Relaxed structures from a DFT study of O on N's site in Si2N2O (Cmc21)

They can include metastable forms, forms that only their symmetry keeps from distorting, and reference structures, such as a clean host or a free molecule. Many lattices were held, and may come from another functional. Learned potentials proposed many of the starting structures, and made any amorphous part.

A supercell with the defect (31 N, 17 O and 32 Si atoms, charge +1), relaxed in r2SCAN:
80
Lattice="8.8847 5.501 0 4.4423 -8.2515 4.8559 4.4423 2.7505 -9.7118" pbc="T T T"
Si 7.304 -0.832 -7.286
Si 6.034 1.94 -7.287
Si 11.763 1.923 -7.281
Si 10.464 4.668 -7.285
O 4.434 1.715 -6.989
O 8.901 4.352 -7.026
N 6.916 0.675 -6.529
N 10.818 0.686 -6.538
N 6.423 3.436 -6.537
N 11.407 3.442 -6.529
N 15.264 3.426 -6.527
N 10.823 6.199 -6.524
Si 6.02 -1.915 -4.858
Si 11.752 -1.918 -4.862
Si 7.307 0.834 -4.858
Si 10.447 0.827 -4.861
Si 16.214 0.833 -4.867
Si 6.03 3.582 -4.875
Si 11.765 3.57 -4.851
Si 10.446 6.315 -4.845
O 8.891 -4.339 -4.591
O 13.322 -1.574 -4.606
O 8.877 1.173 -4.617
O 13.336 3.893 -4.58
N 6.4 -3.437 -4.088
N 11.402 -3.437 -4.112
N 6.949 -0.682 -4.1
N 10.809 -0.687 -4.11
N 15.814 -0.665 -4.085
N 6.366 2.073 -4.107
N 11.396 2.056 -4.103
N 10.831 4.813 -4.103
Si 5.963 -3.53 -2.454
Si 16.204 -0.882 -2.453
Si 11.776 -3.569 -2.437
Si 7.328 -0.824 -2.43
Si 10.456 -0.834 -2.432
Si 6.011 1.922 -2.429
Si 11.746 1.909 -2.427
Si 10.457 4.663 -2.428
O 8.887 -1.172 -2.167
O 13.332 1.542 -2.154
O 4.438 1.592 -2.185
O 8.887 4.33 -2.18
O 6.89 -4.829 -1.658
N 6.406 -2.092 -1.665
N 11.397 -2.064 -1.68
N 1.934 0.681 -1.681
N 6.936 0.677 -1.673
N 10.819 0.677 -1.676
N 6.382 3.434 -1.671
N 11.402 3.427 -1.681
Si 2.869 -1.929 -0.002
Si 6.01 -1.909 0.008
Si 11.75 -1.92 -0.002
Si 1.578 0.829 -0.003
Si 7.318 0.832 -0.001
Si 10.453 0.825 -0.001
Si 5.999 3.58 -0.004
Si 7.313 -4.666 0.053
O 8.874 -4.322 0.119
O 4.441 -1.585 0.242
O 13.326 -1.592 0.254
O 8.885 1.169 0.251
N 6.947 -6.182 0.737
N 6.362 -3.441 0.742
N 1.928 -0.691 0.747
N 11.374 -3.43 0.756
N 6.95 -0.682 0.754
N 10.82 -0.685 0.753
N 6.391 2.079 0.757
N 11.39 2.062 0.751
Si 7.311 -6.333 2.432
Si 5.999 -3.577 2.436
Si 11.759 -3.583 2.426
Si 10.453 -0.835 2.426
O 4.433 -3.908 2.683
O 8.886 -1.175 2.685
N 6.945 -4.816 3.17
N 11.393 -2.07 3.183

A supercell with the defect (31 N, 17 O and 32 Si atoms, charge +1), relaxed in HSE06:
80
Lattice="8.8847 5.501 0 4.4423 -8.2515 4.8559 4.4423 2.7505 -9.7118" pbc="T T T"
Si 7.301 -0.829 -7.284
Si 6.036 1.942 -7.285
Si 11.759 1.926 -7.28
Si 10.466 4.671 -7.284
O 4.433 1.729 -7.003
O 8.9 4.372 -7.04
N 6.905 0.672 -6.524
N 10.83 0.683 -6.533
N 6.433 3.433 -6.532
N 11.393 3.439 -6.524
N 15.277 3.422 -6.521
N 10.834 6.197 -6.519
Si 6.022 -1.917 -4.857
Si 11.75 -1.921 -4.861
Si 7.305 0.831 -4.856
Si 10.45 0.825 -4.859
Si 16.211 0.831 -4.866
Si 6.033 3.58 -4.873
Si 11.762 3.568 -4.85
Si 10.448 6.312 -4.843
O 8.891 -4.36 -4.603
O 13.322 -1.596 -4.617
O 8.877 1.151 -4.626
O 13.336 3.872 -4.59
N 6.413 -3.433 -4.083
N 11.389 -3.432 -4.107
N 6.936 -0.678 -4.095
N 10.823 -0.683 -4.105
N 15.801 -0.66 -4.079
N 6.379 2.077 -4.101
N 11.383 2.06 -4.098
N 10.844 4.817 -4.098
Si 5.967 -3.527 -2.452
Si 16.202 -0.879 -2.451
Si 11.772 -3.566 -2.436
Si 7.324 -0.822 -2.429
Si 10.458 -0.831 -2.431
Si 6.014 1.925 -2.427
Si 11.744 1.911 -2.426
Si 10.46 4.666 -2.427
O 8.886 -1.152 -2.18
O 4.439 1.613 -2.199
O 13.332 1.56 -2.165
O 8.887 4.351 -2.192
O 6.883 -4.83 -1.654
N 6.417 -2.095 -1.66
N 11.383 -2.068 -1.674
N 1.947 0.677 -1.676
N 6.924 0.673 -1.668
N 10.831 0.673 -1.67
N 6.395 3.43 -1.666
N 11.389 3.423 -1.676
Si 2.866 -1.931 0
Si 6.011 -1.911 0.01
Si 11.748 -1.923 -0.001
Si 1.581 0.826 -0.002
Si 7.315 0.83 0
Si 10.455 0.823 0.001
Si 6.003 3.578 -0.002
Si 7.312 -4.668 0.055
O 8.874 -4.344 0.113
O 4.441 -1.606 0.232
O 13.326 -1.613 0.243
O 8.885 1.147 0.24
N 6.934 -6.178 0.742
N 6.375 -3.437 0.747
N 11.361 -3.426 0.761
N 1.941 -0.687 0.752
N 6.936 -0.677 0.76
N 10.833 -0.681 0.759
N 6.405 2.084 0.763
N 11.376 2.067 0.756
Si 7.309 -6.33 2.433
Si 6.001 -3.575 2.437
Si 11.757 -3.581 2.427
Si 10.456 -0.832 2.427
O 4.432 -3.889 2.67
O 8.886 -1.154 2.672
N 6.932 -4.819 3.175
N 11.379 -2.074 3.188

A supercell with the defect (31 N, 17 O and 32 Si atoms, charge +1), relaxed in PBEsol:
80
Lattice="8.8847 5.501 0 4.4423 -8.2515 4.8559 4.4423 2.7505 -9.7118" pbc="T T T"
Si 7.308 -0.839 -7.288
Si 6.029 1.934 -7.29
Si 11.769 1.917 -7.284
Si 10.462 4.662 -7.287
O 4.433 1.686 -6.963
O 8.903 4.311 -7.005
N 6.932 0.677 -6.538
N 10.798 0.691 -6.548
N 6.408 3.44 -6.548
N 11.429 3.446 -6.538
N 15.244 3.428 -6.536
N 10.802 6.202 -6.532
Si 6.016 -1.909 -4.861
Si 11.757 -1.912 -4.866
Si 7.31 0.84 -4.861
Si 10.44 0.833 -4.864
Si 16.221 0.84 -4.872
Si 6.025 3.588 -4.88
Si 11.771 3.575 -4.853
Si 10.441 6.32 -4.845
O 8.892 -4.302 -4.567
O 13.321 -1.536 -4.582
O 8.876 1.212 -4.596
O 13.337 3.927 -4.553
N 6.385 -3.439 -4.099
N 11.423 -3.44 -4.123
N 6.968 -0.684 -4.109
N 10.789 -0.692 -4.121
N 15.831 -0.665 -4.095
N 6.345 2.071 -4.116
N 11.413 2.051 -4.113
N 10.813 4.808 -4.111
Si 5.955 -3.535 -2.457
Si 16.205 -0.886 -2.454
Si 11.785 -3.575 -2.441
Si 7.334 -0.83 -2.433
Si 10.451 -0.841 -2.436
Si 6.006 1.916 -2.431
Si 11.75 1.902 -2.431
Si 10.452 4.655 -2.43
O 4.439 1.552 -2.162
O 8.886 4.289 -2.158
O 8.888 -1.213 -2.145
O 13.331 1.506 -2.136
O 6.9 -4.827 -1.666
N 6.39 -2.087 -1.672
N 11.418 -2.061 -1.69
N 1.914 0.683 -1.691
N 6.956 0.681 -1.682
N 10.799 0.679 -1.686
N 6.361 3.438 -1.681
N 11.421 3.429 -1.69
Si 2.875 -1.924 -0.005
Si 6.004 -1.9 0.006
Si 11.756 -1.915 -0.006
Si 1.574 0.834 -0.006
Si 7.324 0.84 -0.004
Si 10.448 0.831 -0.004
Si 5.994 3.588 -0.006
Si 7.315 -4.659 0.05
O 8.873 -4.28 0.132
O 13.325 -1.555 0.279
O 4.44 -1.544 0.265
O 8.886 1.208 0.274
N 6.966 -6.186 0.728
N 6.34 -3.443 0.733
N 11.392 -3.433 0.747
N 1.907 -0.696 0.736
N 6.97 -0.683 0.746
N 10.8 -0.689 0.743
N 6.375 2.078 0.748
N 11.411 2.057 0.741
Si 7.316 -6.34 2.428
Si 5.993 -3.583 2.433
Si 11.765 -3.59 2.422
Si 10.448 -0.842 2.422
O 4.432 -3.948 2.708
O 8.887 -1.216 2.706
N 6.965 -4.812 3.159
N 11.414 -2.067 3.172

A supercell with the defect (31 N, 17 O and 32 Si atoms, charge +1), relaxed in RPBE:
80
Lattice="8.8847 5.501 0 4.4423 -8.2515 4.8559 4.4423 2.7505 -9.7118" pbc="T T T"
Si 7.317 -0.848 -7.29
Si 6.023 1.924 -7.292
Si 11.776 1.907 -7.285
Si 10.453 4.65 -7.289
O 8.901 4.255 -6.989
O 4.434 1.62 -6.947
N 10.772 0.695 -6.557
N 6.375 3.446 -6.557
N 6.963 0.682 -6.548
N 11.454 3.449 -6.548
N 15.218 3.434 -6.546
N 10.774 6.203 -6.541
Si 6.01 -1.897 -4.863
Si 11.764 -1.903 -4.867
Si 10.435 0.843 -4.865
Si 16.226 0.85 -4.872
Si 7.319 0.851 -4.862
Si 6.018 3.597 -4.88
Si 11.776 3.585 -4.855
Si 10.433 6.329 -4.847
O 13.322 -1.485 -4.566
O 8.877 1.264 -4.577
O 8.891 -4.251 -4.547
O 13.336 3.984 -4.54
N 6.358 -3.442 -4.109
N 11.448 -3.444 -4.132
N 6.995 -0.688 -4.118
N 10.765 -0.695 -4.13
N 15.857 -0.671 -4.104
N 11.44 2.048 -4.123
N 6.321 2.066 -4.125
N 10.785 4.804 -4.12
Si 5.947 -3.541 -2.46
Si 16.21 -0.902 -2.457
Si 11.789 -3.584 -2.442
Si 7.342 -0.839 -2.435
Si 10.446 -0.85 -2.438
Si 6 1.906 -2.433
Si 11.756 1.895 -2.433
Si 10.445 4.647 -2.431
O 8.889 -1.264 -2.132
O 4.439 1.497 -2.147
O 13.331 1.461 -2.122
O 8.886 4.238 -2.142
O 6.925 -4.824 -1.674
N 6.365 -2.081 -1.681
N 11.445 -2.056 -1.699
N 1.887 0.688 -1.699
N 6.984 0.686 -1.692
N 10.774 0.685 -1.695
N 6.334 3.443 -1.69
N 11.445 3.434 -1.698
Si 2.882 -1.913 -0.006
Si 5.999 -1.891 0.006
Si 11.762 -1.904 -0.007
Si 1.567 0.844 -0.006
Si 7.332 0.849 -0.005
Si 10.443 0.842 -0.005
Si 5.987 3.596 -0.008
Si 7.319 -4.651 0.054
O 8.872 -4.23 0.158
O 4.441 -1.49 0.28
O 13.325 -1.502 0.295
O 8.887 1.262 0.29
N 6.991 -6.192 0.72
N 6.313 -3.447 0.725
N 11.418 -3.437 0.738
N 1.883 -0.7 0.728
N 6.997 -0.688 0.736
N 10.774 -0.692 0.734
N 6.347 2.072 0.739
N 11.439 2.054 0.732
Si 7.324 -6.35 2.428
Si 5.987 -3.593 2.433
Si 11.77 -3.599 2.422
Si 10.442 -0.85 2.421
O 4.434 -4.002 2.726
O 8.887 -1.268 2.723
N 6.993 -4.807 3.149
N 11.44 -2.062 3.164
